Relaxed structures from a DFT study of these cases:
- the reaction Zn(N2H4)* + N2H4(g) → Zn(N2H4)2* at a top Zn atom (originally bonded to 4 Cl) on δ-ZnCl2(100)
- the reaction Zn(N2H4)2* + 2 Cl* → Zn vacancy + ZnCl2(N2H4)2(g) at a top Zn atom (originally bonded to 4 Cl) on δ-ZnCl2(100)
- the reaction Zn* + 2 Cl* → Zn vacancy + ZnCl2(g) at a top Zn atom (originally bonded to 4 Cl) on δ-ZnCl2(100)
- the reaction Zn* + 2 Cl* + 2 N2H4(g) → Zn vacancy + ZnCl2(N2H4)2(g) at a top Zn atom (originally bonded to 4 Cl) on δ-ZnCl2(100)
- the vacancy left by removing a top Zn atom (originally bonded to 4 Cl) and 2 Cl on δ-ZnCl2(100)
- the etch reaction ZnCl2(s) + 2 N2H4(g) → ZnCl2(N2H4)2(g) of bulk ZnCl2 (Pna21)
- a top Zn atom (originally bonded to 4 Cl) carrying 1 N2H4 on δ-ZnCl2(100)
- a top Zn atom (originally bonded to 4 Cl) carrying 2 N2H4 on δ-ZnCl2(100)

They can include metastable forms and reference structures, such as a clean host or a free molecule. Learned potentials proposed many of the starting structures, and made any amorphous part.

A slab (48 Cl, 8 H, 4 N and 24 Zn atoms), relaxed in r2SCAN+rVV10 with the first 25 atoms held:
84
Lattice="14.2558 0 0 6.3256 12.7756 0 0 0 30" pbc="T T F"
Cl 6.195 4.799 6
Cl 2.006 2.344 6.452
Cl 12.91 4.214 7.251
Cl 17.442 6.959 7.283
Cl 15.6 10.086 7.442
Zn 5.166 5.854 7.519
Cl 10.482 6.869 7.508
Cl 8.412 10.094 7.647
Cl 7.174 0.684 7.755
Zn 14.795 3.113 7.762
Cl 14.066 0.387 8.644
Zn 17.054 8.763 8.643
Zn 15.07 12.024 8.582
Zn 12.102 5.801 8.713
Zn 9.831 8.683 8.748
Cl 10.554 0.621 8.873
Cl 4.771 3.65 9.021
Cl 8.427 3.988 9.052
Cl 6.236 7.026 9.148
Cl 18.858 10.069 9.106
Zn 7.963 11.846 9.054
Zn 6.776 2.445 9.185
Cl 13.71 7.322 9.242
Cl 11.514 10.148 9.256
Cl 3.399 0.429 9.473
Zn 18.567 12.204 9.757
Cl 15.345 3.557 9.908
Zn 3.094 2.538 10.248
Zn 7.906 5.888 10.193
Zn 13.268 9.249 10.373
Cl 11.393 4.712 10.585
Cl 16.704 7.59 10.573
Cl 14.756 10.975 10.602
Cl 9.302 7.605 10.714
Cl 6.232 1.237 11.048
Cl 7.674 10.81 11.074
Cl 18.861 12.438 12
Cl 7.065 5.01 12.127
Cl 9.396 1.887 12.192
Cl 5.698 8.395 12.184
Cl 14.471 5.914 12.291
Cl 3.375 2.941 12.487
Zn 17.745 8.064 12.517
Cl 12.441 9.149 12.477
Zn 12.421 5.018 12.599
Zn 7.364 1.214 13.022
Zn 8.583 11.462 13.032
Cl 10.695 12.196 13.256
Cl 12.666 2.902 13.367
Cl 16.598 9.806 13.405
Cl 3.511 6.272 13.924
Zn 18.184 11.339 13.896
Zn 10.644 2.151 14.042
Cl 1.04 0.327 14.052
Cl 11.359 6.312 14.13
Cl 8.709 9.394 14.093
Cl 13.872 12.075 14.122
Zn 6.625 8.47 14.231
Zn 7.669 4.594 14.281
Zn 15.586 5.78 14.272
Zn 2.395 2.181 14.42
Zn 12.789 8.072 14.427
Cl 6.407 2.696 14.509
Cl 11.036 0.239 15.234
Cl 5.415 10.175 15.243
Cl 9.572 3.781 15.27
Cl 15.262 3.835 15.296
Cl 6.975 6.517 15.38
Zn 11.475 11.732 15.388
Cl 14.698 7.492 15.483
Cl 11.996 9.515 16.011
H 8.977 10.885 16.048
Cl 3.634 1.866 16.212
N 9.642 11.549 16.442
H 9.248 12.49 16.399
H 6.211 0.983 16.551
H 14.325 12.388 16.597
N 6.08 0.017 16.846
N 13.683 12.34 17.387
H 13.565 11.341 17.544
H 5.43 0.059 17.631
N 9.936 11.28 17.828
H 10.379 10.366 17.854
H 9.067 11.209 18.349

A slab (48 Cl, 8 H, 4 N and 24 Zn atoms), relaxed in r2SCAN+rVV10 with the first 25 atoms held:
84
Lattice="14.2558 0 0 6.3256 12.7756 0 0 0 30" pbc="T T F"
Cl 6.195 4.799 6
Cl 2.006 2.344 6.452
Cl 12.91 4.214 7.251
Cl 17.442 6.959 7.283
Cl 15.6 10.086 7.442
Zn 5.166 5.854 7.519
Cl 10.482 6.869 7.508
Cl 8.412 10.094 7.647
Cl 7.174 0.684 7.755
Zn 14.795 3.113 7.762
Cl 14.066 0.387 8.644
Zn 17.054 8.763 8.643
Zn 15.07 12.024 8.582
Zn 12.102 5.801 8.713
Zn 9.831 8.683 8.748
Cl 10.554 0.621 8.873
Cl 4.771 3.65 9.021
Cl 8.427 3.988 9.052
Cl 6.236 7.026 9.148
Cl 18.858 10.069 9.106
Zn 7.963 11.846 9.054
Zn 6.776 2.445 9.185
Cl 13.71 7.322 9.242
Cl 11.514 10.148 9.256
Cl 3.399 0.429 9.473
Zn 18.563 12.202 9.757
Cl 15.35 3.55 9.912
Zn 3.099 2.541 10.242
Zn 7.904 5.883 10.198
Zn 13.256 9.245 10.396
Cl 11.46 4.537 10.482
Cl 16.632 7.652 10.603
Cl 14.753 10.995 10.586
Cl 9.35 7.574 10.696
Cl 7.651 10.746 11.021
Cl 6.274 1.251 11.072
Cl 18.764 12.498 12.003
Cl 9.429 2.239 12.249
Cl 7.088 5.14 12.194
Cl 5.558 8.416 12.202
Cl 14.432 5.84 12.314
Cl 3.438 2.944 12.474
Zn 12.357 4.97 12.515
Zn 17.604 8.123 12.582
Cl 12.917 9.25 12.644
Zn 8.643 11.401 12.928
Zn 7.416 1.415 13.031
Cl 10.756 11.962 13.448
Cl 16.54 9.877 13.531
Cl 12.664 3.018 13.599
Cl 11.001 6.367 13.685
Cl 1.048 0.322 13.806
Zn 18.14 11.416 13.93
Cl 8.628 9.329 13.986
Cl 3.326 6.39 14.057
Cl 14.217 12.349 14.113
Zn 10.601 2.24 14.167
Zn 6.534 8.475 14.219
Zn 2.452 2.085 14.345
Zn 15.426 5.732 14.349
Zn 7.66 4.665 14.361
Zn 12.431 7.966 14.426
Cl 6.341 2.812 14.528
Cl 5.437 10.257 15.249
Cl 11.158 0.343 15.315
Cl 15.48 3.745 15.385
Cl 9.517 3.847 15.435
Cl 6.886 6.578 15.445
Cl 14.225 7.203 15.612
Zn 10.749 11.55 15.75
H 6.507 0.052 15.811
H 8.198 11.476 15.849
Cl 11.437 9.253 16.016
Cl 3.63 1.401 16.104
N 8.893 11.333 16.586
N 12.376 12.38 16.616
H 9.037 9.368 16.854
H 13.186 10.607 17.02
H 14.26 11.825 16.962
H 5.756 0.345 17.244
H 8.805 12.134 17.206
N 13.343 11.565 17.315
H 7.62 10 17.38
N 8.625 10.147 17.358

A slab (48 Cl, 8 H, 4 N and 24 Zn atoms), relaxed in r2SCAN+rVV10 with the first 25 atoms held:
84
Lattice="14.2558 0 0 6.3256 12.7756 0 0 0 30" pbc="T T F"
Cl 6.195 4.799 6
Cl 2.006 2.344 6.452
Cl 12.91 4.214 7.251
Cl 17.442 6.959 7.283
Cl 15.6 10.086 7.442
Zn 5.166 5.854 7.519
Cl 10.482 6.869 7.508
Cl 8.412 10.094 7.647
Cl 7.174 0.684 7.755
Zn 14.795 3.113 7.762
Cl 14.066 0.387 8.644
Zn 17.054 8.763 8.643
Zn 15.07 12.024 8.582
Zn 12.102 5.801 8.713
Zn 9.831 8.683 8.748
Cl 10.554 0.621 8.873
Cl 4.771 3.65 9.021
Cl 8.427 3.988 9.052
Cl 6.236 7.026 9.148
Cl 18.858 10.069 9.106
Zn 7.963 11.846 9.054
Zn 6.776 2.445 9.185
Cl 13.71 7.322 9.242
Cl 11.514 10.148 9.256
Cl 3.399 0.429 9.473
Zn 18.561 12.201 9.758
Cl 15.343 3.551 9.912
Zn 3.091 2.543 10.22
Zn 7.915 5.89 10.188
Zn 13.243 9.236 10.418
Cl 11.444 4.569 10.496
Cl 16.648 7.634 10.596
Cl 14.746 10.987 10.586
Cl 9.346 7.588 10.701
Cl 7.645 10.769 11.036
Cl 6.27 1.253 11.071
Cl 18.773 12.484 12.005
Cl 9.423 2.228 12.235
Cl 7.099 5.144 12.18
Cl 5.575 8.412 12.201
Cl 14.439 5.833 12.304
Cl 3.421 2.947 12.463
Zn 12.352 5.003 12.53
Zn 17.622 8.106 12.573
Cl 12.854 9.216 12.648
Zn 8.635 11.403 12.948
Zn 7.415 1.399 13.032
Cl 10.738 12.059 13.413
Cl 16.542 9.854 13.516
Cl 12.664 3.019 13.569
Cl 11.002 6.358 13.734
Cl 1.034 0.305 13.884
Zn 18.131 11.398 13.926
Cl 3.337 6.368 14.044
Cl 8.647 9.342 14.003
Zn 10.611 2.226 14.141
Cl 14.246 12.331 14.093
Zn 6.55 8.48 14.219
Zn 2.38 2.122 14.299
Zn 7.683 4.676 14.341
Zn 15.421 5.766 14.342
Cl 6.326 2.836 14.48
Zn 12.384 8.003 14.52
Cl 5.432 10.249 15.245
Cl 11.167 0.339 15.305
Cl 9.504 3.805 15.432
Cl 15.456 3.761 15.382
Cl 6.894 6.572 15.432
Cl 14.243 7.213 15.617
Zn 10.647 12.02 15.726
H 13.071 11.809 15.89
H 8.132 11.382 15.981
Cl 3.621 1.501 16.106
Cl 11.455 9.293 16.065
H 9.13 10.227 16.593
N 8.966 11.23 16.551
N 12.431 12.108 16.636
H 6.075 1.323 16.715
H 7.54 0.679 16.958
N 6.56 0.579 17.207
H 12.46 11.401 17.364
H 8.835 12.729 17.846
N 8.807 11.716 17.9
H 7.883 11.457 18.233

A slab (48 Cl, 8 H, 4 N and 24 Zn atoms), relaxed in r2SCAN+rVV10 with the first 25 atoms held:
84
Lattice="14.2558 0 0 6.3256 12.7756 0 0 0 30" pbc="T T F"
Cl 6.195 4.799 6
Cl 2.006 2.344 6.452
Cl 12.91 4.214 7.251
Cl 17.442 6.959 7.283
Cl 15.6 10.086 7.442
Zn 5.166 5.854 7.519
Cl 10.482 6.869 7.508
Cl 8.412 10.094 7.647
Cl 7.174 0.684 7.755
Zn 14.795 3.113 7.762
Cl 14.066 0.387 8.644
Zn 17.054 8.763 8.643
Zn 15.07 12.024 8.582
Zn 12.102 5.801 8.713
Zn 9.831 8.683 8.748
Cl 10.554 0.621 8.873
Cl 4.771 3.65 9.021
Cl 8.427 3.988 9.052
Cl 6.236 7.026 9.148
Cl 18.858 10.069 9.106
Zn 7.963 11.846 9.054
Zn 6.776 2.445 9.185
Cl 13.71 7.322 9.242
Cl 11.514 10.148 9.256
Cl 3.399 0.429 9.473
Zn 18.584 12.21 9.758
Cl 15.342 3.49 9.918
Zn 7.92 5.901 10.174
Zn 3.112 2.537 10.258
Cl 11.566 4.525 10.525
Zn 13.185 9.215 10.46
Cl 16.625 7.664 10.622
Cl 14.597 11.077 10.584
Cl 9.361 7.576 10.699
Cl 7.523 10.657 10.947
Cl 6.297 1.294 11.096
Cl 18.844 12.751 11.962
Cl 7.144 5.12 12.189
Cl 9.418 2.197 12.339
Cl 5.455 8.364 12.311
Cl 3.643 3.14 12.391
Cl 14.705 5.573 12.397
Zn 12.508 5.051 12.537
Cl 10.961 11.397 12.471
Zn 17.454 8.226 12.642
Cl 13.43 8.92 12.707
Zn 8.779 11.415 12.691
Zn 7.317 1.729 13.05
Cl 16.548 10.245 13.194
Cl 1.322 0.503 13.292
Cl 11.175 6.544 13.532
Cl 12.727 3.1 13.745
H 14.186 11.967 13.675
Zn 18.186 11.641 13.835
H 12.596 12.325 13.797
N 13.537 12.68 14.017
Zn 2.923 1.882 14.186
Zn 10.629 2.515 14.226
Cl 8.526 9.587 14.166
Zn 6.429 8.727 14.293
Zn 7.689 4.957 14.391
Cl 17.282 6.855 14.443
Zn 15.504 5.4 14.512
H 11.254 10.475 14.539
Cl 6.418 3.039 14.676
Zn 12.879 7.905 14.747
Cl 10.756 0.43 15.21
Cl 5.292 10.496 15.253
Cl 4.199 0.599 15.445
Cl 9.572 4.152 15.434
H 10.392 8.5 15.407
Cl 1.901 3.482 15.491
Cl 6.856 6.785 15.483
N 11.336 10.287 15.547
N 13.652 12.7 15.472
H 8.297 0.166 15.678
N 11.297 8.853 15.726
H 6.744 0.706 15.782
Cl 13.76 6.081 15.824
Cl 14.461 9.391 15.858
H 10.519 10.722 15.979
Zn 13.041 11.021 16.503
H 11.372 8.68 16.728
Cl 12.455 11.309 18.546

A slab (48 Cl, 8 H, 4 N and 24 Zn atoms), relaxed in r2SCAN+rVV10 with the first 25 atoms held:
84
Lattice="14.2558 0 0 6.3256 12.7756 0 0 0 30" pbc="T T F"
Cl 6.195 4.799 6
Cl 2.006 2.344 6.452
Cl 12.91 4.214 7.251
Cl 17.442 6.959 7.283
Cl 15.6 10.086 7.442
Zn 5.166 5.854 7.519
Cl 10.482 6.869 7.508
Cl 8.412 10.094 7.647
Cl 7.174 0.684 7.755
Zn 14.795 3.113 7.762
Cl 14.066 0.387 8.644
Zn 17.054 8.763 8.643
Zn 15.07 12.024 8.582
Zn 12.102 5.801 8.713
Zn 9.831 8.683 8.748
Cl 10.554 0.621 8.873
Cl 4.771 3.65 9.021
Cl 8.427 3.988 9.052
Cl 6.236 7.026 9.148
Cl 18.858 10.069 9.106
Zn 7.963 11.846 9.054
Zn 6.776 2.445 9.185
Cl 13.71 7.322 9.242
Cl 11.514 10.148 9.256
Cl 3.399 0.429 9.473
Zn 18.572 12.206 9.775
Cl 15.35 3.542 9.908
Zn 3.096 2.534 10.208
Zn 7.916 5.895 10.18
Zn 13.258 9.267 10.381
Cl 11.505 4.455 10.455
Cl 16.592 7.703 10.636
Cl 14.694 11.059 10.596
Cl 9.363 7.583 10.684
Cl 7.515 10.731 10.987
Cl 6.299 1.298 11.094
Cl 18.751 12.608 12.007
Cl 7.169 5.193 12.214
Cl 5.483 8.366 12.275
Cl 9.42 2.256 12.363
Cl 3.477 3.006 12.433
Cl 14.488 5.641 12.368
Zn 12.365 4.864 12.497
Zn 17.512 8.22 12.637
Cl 13.357 8.948 12.639
Zn 8.652 11.302 12.868
Cl 10.8 11.775 12.875
Zn 7.367 1.512 13.083
Cl 10.902 6.31 13.512
Cl 16.513 10.048 13.503
Cl 1.131 0.287 13.752
Cl 12.638 3.067 13.821
Cl 8.626 9.241 13.93
Zn 18.173 11.517 13.95
Zn 2.582 1.969 14.216
Cl 17.414 6.58 14.238
Zn 10.544 2.29 14.316
Zn 12.338 7.821 14.321
Zn 6.488 8.567 14.286
Cl 13.989 12.508 14.329
Zn 7.657 4.832 14.42
Zn 15.371 5.623 14.446
Cl 6.238 3.013 14.492
H 11.263 10.075 14.465
H 4.905 0.051 14.794
N 11.539 9.447 15.234
Cl 5.437 10.368 15.242
Cl 11.069 0.361 15.377
H 13.115 10.69 15.436
Cl 15.748 3.62 15.456
Cl 9.441 3.928 15.524
Cl 6.789 6.65 15.514
N 4.865 0.461 15.734
Cl 13.903 6.899 15.706
N 3.58 1.146 15.826
H 5.597 1.169 15.758
H 10.676 9.346 15.779
N 12.44 10.238 16.063
H 2.946 0.428 16.209
H 3.676 1.845 16.561
H 12.966 9.6 16.657
Cl 9.359 10.998 17.092
Zn 11.452 11.741 17.191
Cl 12.743 12.416 18.759

A slab (48 Cl, 8 H, 4 N and 24 Zn atoms), relaxed in r2SCAN+rVV10 with the first 25 atoms held:
84
Lattice="14.2558 0 0 6.3256 12.7756 0 0 0 30" pbc="T T F"
Cl 6.195 4.799 6
Cl 2.006 2.344 6.452
Cl 12.91 4.214 7.251
Cl 17.442 6.959 7.283
Cl 15.6 10.086 7.442
Zn 5.166 5.854 7.519
Cl 10.482 6.869 7.508
Cl 8.412 10.094 7.647
Cl 7.174 0.684 7.755
Zn 14.795 3.113 7.762
Cl 14.066 0.387 8.644
Zn 17.054 8.763 8.643
Zn 15.07 12.024 8.582
Zn 12.102 5.801 8.713
Zn 9.831 8.683 8.748
Cl 10.554 0.621 8.873
Cl 4.771 3.65 9.021
Cl 8.427 3.988 9.052
Cl 6.236 7.026 9.148
Cl 18.858 10.069 9.106
Zn 7.963 11.846 9.054
Zn 6.776 2.445 9.185
Cl 13.71 7.322 9.242
Cl 11.514 10.148 9.256
Cl 3.399 0.429 9.473
Zn 18.576 12.203 9.759
Cl 15.358 3.53 9.913
Zn 7.903 5.887 10.189
Zn 3.11 2.525 10.267
Zn 13.243 9.258 10.397
Cl 11.493 4.505 10.488
Cl 16.647 7.668 10.629
Cl 14.727 11.015 10.591
Cl 9.352 7.57 10.7
Cl 7.492 10.667 10.942
Cl 6.312 1.28 11.072
Cl 18.625 12.561 12.011
Cl 7.124 5.092 12.198
Cl 9.412 2.254 12.328
Cl 5.573 8.356 12.295
Cl 14.521 5.718 12.359
Cl 3.533 2.995 12.456
Zn 12.409 4.935 12.503
Cl 10.811 11.763 12.506
Zn 17.597 8.115 12.632
Cl 13.231 9.097 12.698
Zn 8.679 11.425 12.733
Zn 7.33 1.577 13.048
Cl 1.073 0.406 13.414
Cl 11.011 6.381 13.601
Cl 16.536 9.89 13.551
Cl 12.697 3.067 13.746
Zn 18.127 11.441 13.95
Cl 14.133 12.36 13.999
Cl 8.65 9.515 14.146
Zn 2.646 1.836 14.244
Zn 10.629 2.291 14.218
Cl 3.3 6.419 14.154
Zn 6.559 8.635 14.294
H 11.451 10.595 14.265
Zn 7.681 4.796 14.387
Zn 15.495 5.485 14.402
Zn 12.571 7.82 14.413
Cl 6.337 2.91 14.615
Cl 11.013 0.352 15.337
Cl 5.396 10.357 15.283
N 11.524 10.531 15.291
Cl 15.804 3.52 15.433
Cl 9.509 3.907 15.475
Cl 6.95 6.677 15.474
H 10.653 10.938 15.638
Cl 3.803 0.682 15.734
Cl 14.092 6.776 15.713
N 11.622 9.142 15.695
H 10.684 8.79 15.884
Zn 13.099 11.697 15.931
H 6.164 1.337 16.519
H 12.182 9.139 16.557
H 8.286 1.662 16.72
N 6.631 0.596 17.04
Cl 14.174 10.252 17.202
N 7.921 1.11 17.494
H 8.532 0.298 17.569
H 6.067 0.473 17.877

A molecule (2 Cl, 8 H, 4 N and 1 Zn atoms), relaxed in r2SCAN+rVV10:
15
pbc="F F F"
Zn 0.482 -0.023 1.268
Cl 0.714 -1.439 2.876
Cl 0.85 2.118 0.89
N 1.101 -0.848 -0.565
N 2.196 -0.119 -1.151
H 0.273 -0.849 -1.159
H 1.404 -1.805 -0.424
H 2.126 -0.155 -2.161
H 2.079 0.849 -0.857
N -1.594 -0.026 0.777
N -1.731 0.548 -0.535
H -1.962 -0.971 0.759
H -2.103 0.492 1.491
H -2.689 0.848 -0.688
H -1.145 1.381 -0.522

A molecule (2 Cl, 8 H, 4 N and 1 Zn atoms), relaxed in r2SCAN+rVV10:
15
pbc="F F F"
Zn -0.329 -0.652 1.176
Cl 0.099 -0.458 3.287
Cl -1.245 -2.146 -0.162
N -1.277 1.089 0.519
N -1.565 1.182 -0.919
H -2.177 1.174 0.984
H -0.792 1.947 0.767
H -0.646 1.129 -1.356
H -1.968 0.269 -1.135
N 1.549 -0.471 0.203
N 1.355 -0.396 -1.221
H 2.113 -1.271 0.483
H 2.036 0.364 0.507
H 2.206 -0.667 -1.705
H 0.64 -1.093 -1.429
